Relaxed structures from a DFT study of CH2CCC adsorbed on Ni/Si-terminated NiSi(111) precovered with 13.0 Si per nm²

They can include metastable forms and reference structures, such as a clean host or a free molecule. Learned potentials proposed many of the starting structures, and made any amorphous part.

A slab (C4H2Ni42Si63), relaxed in rev-vdW-DF2 with the first 51 atoms held:
111
Lattice="12.2077 0 0 -3.6401 9.4845 0 0 0 27.5" pbc="T T F"
Si 10.925 0.632 6
Si 5.643 3.794 6
Si 0.36 6.955 6
Ni 10.224 2.833 6.214
Ni 4.942 5.995 6.214
Ni -0.341 9.156 6.214
Si 5.426 0.475 6.349
Si 0.144 3.637 6.349
Si 7.069 6.798 6.349
Si 1.746 1.488 6.425
Si 8.671 4.65 6.425
Si 3.389 7.811 6.425
Ni 3.874 2.291 6.56
Ni -1.409 5.453 6.56
Ni 5.516 8.614 6.56
Si 8.455 1.331 6.774
Si 3.172 4.492 6.774
Si -2.11 7.654 6.774
Ni 6.365 2.25 7.511
Ni 1.083 5.412 7.511
Ni 8.008 8.573 7.511
Ni -0.119 1.743 7.78
Ni 6.806 4.905 7.78
Ni 1.523 8.066 7.78
Si 9.998 2.662 8.517
Si 4.716 5.824 8.517
Si -0.567 8.985 8.517
Ni 2.372 1.702 8.731
Ni 9.297 4.863 8.731
Ni 4.015 8.025 8.731
Si 6.102 0.357 8.942
Si 4.499 2.505 8.866
Si 0.82 3.518 8.942
Si -0.783 5.667 8.866
Si 7.745 6.68 8.942
Si 6.142 8.828 8.866
Ni 8.229 1.16 9.077
Ni 2.947 4.321 9.077
Ni -2.336 7.483 9.077
Si 0.603 0.2 9.291
Si 7.528 3.361 9.291
Si 2.246 6.522 9.291
Ni 10.721 1.119 10.028
Ni 5.438 4.28 10.028
Ni 0.156 7.441 10.028
Ni 4.236 0.612 10.296
Ni -1.046 3.773 10.296
Ni 5.879 6.934 10.296
Si 2.147 1.531 11.033
Si 9.072 4.692 11.033
Si 3.789 7.854 11.033
Ni 6.696 0.577 11.262
Ni 1.402 3.737 11.27
Si 3.544 4.514 11.335
Ni 8.321 6.885 11.301
Si 8.849 1.33 11.351
Si -1.741 7.64 11.368
Si 5.184 2.39 11.472
Si -0.141 5.541 11.507
Si 6.831 8.703 11.481
Ni 7.31 3.157 11.624
Ni -3.263 9.477 11.623
Ni 1.993 6.331 11.651
Si -0.305 2.219 11.773
Si 6.62 5.378 11.811
Si 1.351 8.55 11.753
Ni 9.783 3.09 12.509
Ni 4.502 6.268 12.511
Ni -0.758 9.43 12.492
Ni 3.303 2.612 12.767
Ni 4.948 8.931 12.755
Ni -2.034 5.768 12.852
Si 6.565 0.23 13.653
Si 1.293 3.435 13.656
Si 1.121 0.27 13.901
Si 9.491 1.152 13.936
Ni 5.772 2.481 13.894
Si 4.215 4.347 13.864
Ni 0.454 5.64 13.937
Si 2.708 6.496 13.945
Si 8.219 6.513 13.939
Si -1.075 7.524 13.889
Ni 7.488 8.806 13.863
Ni -0.553 1.943 14.025
Si 8.01 3.396 13.967
Ni 1.112 8.179 13.975
Ni 6.372 5.1 14.086
Si 3.898 0.998 14.285
Si -1.419 4.146 14.346
Si 5.57 7.337 14.264
Si 0.887 2.243 15.887
Si 1.14 4.648 15.944
Si 2.311 8.552 15.901
Si 11.213 0.747 15.992
Si 6.174 1.432 15.958
Si 5.434 3.727 16.012
Si 8.34 7.99 15.966
Si 8.498 1.575 16.119
Si 3.482 5.164 16.082
Si 0.395 7.022 16.055
Si -1.584 8.346 16.111
Si 9.279 3.784 16.164
Si 7.37 5.096 16.195
Si 4.343 7.427 16.303
Si 2.896 1.062 16.468
C 9.564 0.27 16.799
C 5.847 8.382 17.101
C 6.992 7.572 17.196
C 7.025 6.2 17.74
H 6.108 5.909 18.28
H 7.893 6.03 18.401

A slab (C4H2Ni42Si63), relaxed in rev-vdW-DF2 with the first 51 atoms held:
111
Lattice="12.2077 0 0 -3.6401 9.4845 0 0 0 27.5" pbc="T T F"
Si 10.925 0.632 6
Si 5.643 3.794 6
Si 0.36 6.955 6
Ni 10.224 2.833 6.214
Ni 4.942 5.995 6.214
Ni -0.341 9.156 6.214
Si 5.426 0.475 6.349
Si 0.144 3.637 6.349
Si 7.069 6.798 6.349
Si 1.746 1.488 6.425
Si 8.671 4.65 6.425
Si 3.389 7.811 6.425
Ni 3.874 2.291 6.56
Ni -1.409 5.453 6.56
Ni 5.516 8.614 6.56
Si 8.455 1.331 6.774
Si 3.172 4.492 6.774
Si -2.11 7.654 6.774
Ni 6.365 2.25 7.511
Ni 1.083 5.412 7.511
Ni 8.008 8.573 7.511
Ni -0.119 1.743 7.78
Ni 6.806 4.905 7.78
Ni 1.523 8.066 7.78
Si 9.998 2.662 8.517
Si 4.716 5.824 8.517
Si -0.567 8.985 8.517
Ni 2.372 1.702 8.731
Ni 9.297 4.863 8.731
Ni 4.015 8.025 8.731
Si 6.102 0.357 8.942
Si 4.499 2.505 8.866
Si 0.82 3.518 8.942
Si -0.783 5.667 8.866
Si 7.745 6.68 8.942
Si 6.142 8.828 8.866
Ni 8.229 1.16 9.077
Ni 2.947 4.321 9.077
Ni -2.336 7.483 9.077
Si 0.603 0.2 9.291
Si 7.528 3.361 9.291
Si 2.246 6.522 9.291
Ni 10.721 1.119 10.028
Ni 5.438 4.28 10.028
Ni 0.156 7.441 10.028
Ni 4.236 0.612 10.296
Ni -1.046 3.773 10.296
Ni 5.879 6.934 10.296
Si 2.147 1.531 11.033
Si 9.072 4.692 11.033
Si 3.789 7.854 11.033
Ni 6.687 0.577 11.265
Ni 1.397 3.736 11.319
Ni 8.332 6.895 11.276
Si -1.728 7.656 11.348
Si 8.842 1.344 11.354
Si 3.546 4.506 11.356
Si 5.152 2.386 11.482
Si -0.106 5.544 11.482
Si 6.83 8.71 11.485
Ni 7.286 3.155 11.619
Ni 2.014 6.329 11.635
Ni -3.257 9.482 11.638
Si -0.304 2.213 11.797
Si 6.623 5.383 11.775
Si 1.343 8.546 11.76
Ni 9.787 3.113 12.531
Ni 4.521 6.285 12.516
Ni -0.772 9.424 12.506
Ni 3.276 2.615 12.804
Ni -1.989 5.759 12.781
Ni 4.949 8.938 12.771
Si 6.569 0.244 13.655
Si 8.208 6.539 13.671
Si 1.301 3.361 13.829
Si 9.527 1.166 13.884
Ni 5.749 2.489 13.935
Si 7.959 3.389 13.88
Si 4.212 4.355 13.865
Ni 0.483 5.645 13.905
Si -1.06 7.492 13.867
Si 1.158 0.205 14.043
Ni 6.38 5.066 14.025
Si 2.757 6.564 13.957
Ni 1.113 8.226 13.995
Ni 7.458 8.802 13.951
Ni -0.532 1.903 14.059
Si 3.885 0.994 14.303
Si -1.404 4.169 14.335
Si 5.521 7.366 14.329
Si 6.387 1.438 15.924
Si 1.326 4.813 15.892
Si 8.091 7.75 15.94
Si 2.387 8.559 15.898
Si 7.48 5.441 15.987
Si 0.421 7.078 16.028
Si 10.869 0.575 16.079
Si 8.735 1.788 16.056
Si 0.602 2.02 16.057
Si 5.602 3.841 16.055
Si 3.605 5.175 16.061
Si -1.761 8.084 16.096
Si 2.584 0.831 16.305
Si 9.361 4.057 16.258
Si 4.393 7.375 16.463
C 0.37 3.635 17.038
C -0.674 4.029 17.674
C 10.252 4.412 17.93
C 9.66 4.907 19.062
H 8.594 5.138 19.079
H 10.234 5.082 19.974

A slab (C4H2Ni42Si63), relaxed in rev-vdW-DF2 with the first 51 atoms held:
111
Lattice="12.2077 0 0 -3.6401 9.4845 0 0 0 27.5" pbc="T T F"
Si 10.925 0.632 6
Si 5.643 3.794 6
Si 0.36 6.955 6
Ni 10.224 2.833 6.214
Ni 4.942 5.995 6.214
Ni -0.341 9.156 6.214
Si 5.426 0.475 6.349
Si 0.144 3.637 6.349
Si 7.069 6.798 6.349
Si 1.746 1.488 6.425
Si 8.671 4.65 6.425
Si 3.389 7.811 6.425
Ni 3.874 2.291 6.56
Ni -1.409 5.453 6.56
Ni 5.516 8.614 6.56
Si 8.455 1.331 6.774
Si 3.172 4.492 6.774
Si -2.11 7.654 6.774
Ni 6.365 2.25 7.511
Ni 1.083 5.412 7.511
Ni 8.008 8.573 7.511
Ni -0.119 1.743 7.78
Ni 6.806 4.905 7.78
Ni 1.523 8.066 7.78
Si 9.998 2.662 8.517
Si 4.716 5.824 8.517
Si -0.567 8.985 8.517
Ni 2.372 1.702 8.731
Ni 9.297 4.863 8.731
Ni 4.015 8.025 8.731
Si 6.102 0.357 8.942
Si 4.499 2.505 8.866
Si 0.82 3.518 8.942
Si -0.783 5.667 8.866
Si 7.745 6.68 8.942
Si 6.142 8.828 8.866
Ni 8.229 1.16 9.077
Ni 2.947 4.321 9.077
Ni -2.336 7.483 9.077
Si 0.603 0.2 9.291
Si 7.528 3.361 9.291
Si 2.246 6.522 9.291
Ni 10.721 1.119 10.028
Ni 5.438 4.28 10.028
Ni 0.156 7.441 10.028
Ni 4.236 0.612 10.296
Ni -1.046 3.773 10.296
Ni 5.879 6.934 10.296
Si 2.147 1.531 11.033
Si 9.072 4.692 11.033
Si 3.789 7.854 11.033
Ni 6.687 0.582 11.274
Ni 1.414 3.729 11.263
Ni 8.343 6.901 11.27
Si 8.836 1.366 11.35
Si 3.554 4.499 11.361
Si -1.725 7.685 11.351
Si 5.175 2.382 11.514
Si -0.107 5.556 11.46
Si 6.821 8.71 11.469
Ni 0.374 0.025 11.639
Ni 7.304 3.175 11.643
Ni 2.026 6.33 11.617
Si -0.326 2.231 11.786
Si 6.623 5.388 11.792
Si 1.32 8.55 11.773
Ni 4.52 6.283 12.517
Ni -0.79 9.441 12.527
Ni 9.752 3.128 12.573
Ni 3.293 2.601 12.839
Ni -1.993 5.795 12.796
Ni 4.935 8.943 12.765
Si 8.189 6.542 13.647
Si 6.554 0.237 13.662
Si 1.273 3.37 13.67
Ni 0.559 5.706 13.771
Si 9.425 1.209 13.897
Si 4.252 4.361 13.864
Si 2.751 6.58 13.945
Ni 7.387 8.838 13.86
Si 1.054 0.206 13.993
Ni -0.567 1.929 14.041
Ni 5.781 2.504 13.974
Si -1.173 7.531 13.991
Ni 1.05 8.234 13.987
Ni 6.427 5.08 14.068
Si 8.11 3.519 14.154
Si -1.175 4.212 14.159
Si 5.502 7.375 14.328
Si 3.868 0.99 14.397
Si 1.24 4.749 15.799
Si 8.105 7.885 15.801
Si 2.377 8.495 15.871
Si 10.819 0.639 16.003
Si 6.233 1.367 15.956
C 8.847 3.54 15.968
Si 5.534 3.855 16.041
Si 3.519 5.169 16.024
Si 0.401 7.056 15.952
Si 2.154 0.727 16.117
Si 8.59 1.676 16.115
Si 0.347 2.391 16.162
Si 7.081 5.77 16.223
Si -1.49 3.926 16.453
Si 4.391 7.322 16.471
Si -1.825 7.843 16.564
C 8.627 4.799 16.729
C 9.781 5.27 17.346
C -2.172 6.551 18.039
H 9.165 6.909 18.613
H -1.291 6.513 18.694
